Relaxed surfaces of ScHf3N4 (Pm-3m)

Miller indices refer to the conventional cell with roughly a = 4.5 Å. A slab's termination, or an adsorbate's site, needn't be the most stable one. Unless it was free, the lattice is the bulk crystal's, which may come from another functional.

A (100) slab (9 Hf, 12 N and 3 Sc atoms), relaxed in r2SCAN with the first 8 atoms held:
24
Lattice="4.5135 0 0 0 4.5135 0 0 0 26.2837" pbc="T T F"
Sc 0 0 12.013
N 2.257 0 12.013
N 0 2.257 12.013
Hf 2.257 2.257 12.013
N 0 0 14.27
Hf 2.257 0 14.27
Hf 0 2.257 14.27
N 2.257 2.257 14.27
Sc 0 0 7.537
N 2.257 0 7.487
N 0 2.257 7.487
Hf 2.257 2.257 7.618
N 0 0 9.723
N 2.257 2.257 9.739
Hf 2.257 0 9.775
Hf 0 2.257 9.775
Sc 0 0 16.498
N 2.257 0 16.534
N 0 2.257 16.534
Hf 2.257 2.257 16.525
Hf 2.257 0 18.656
Hf 0 2.257 18.656
N 0 0 18.825
N 2.257 2.257 18.857
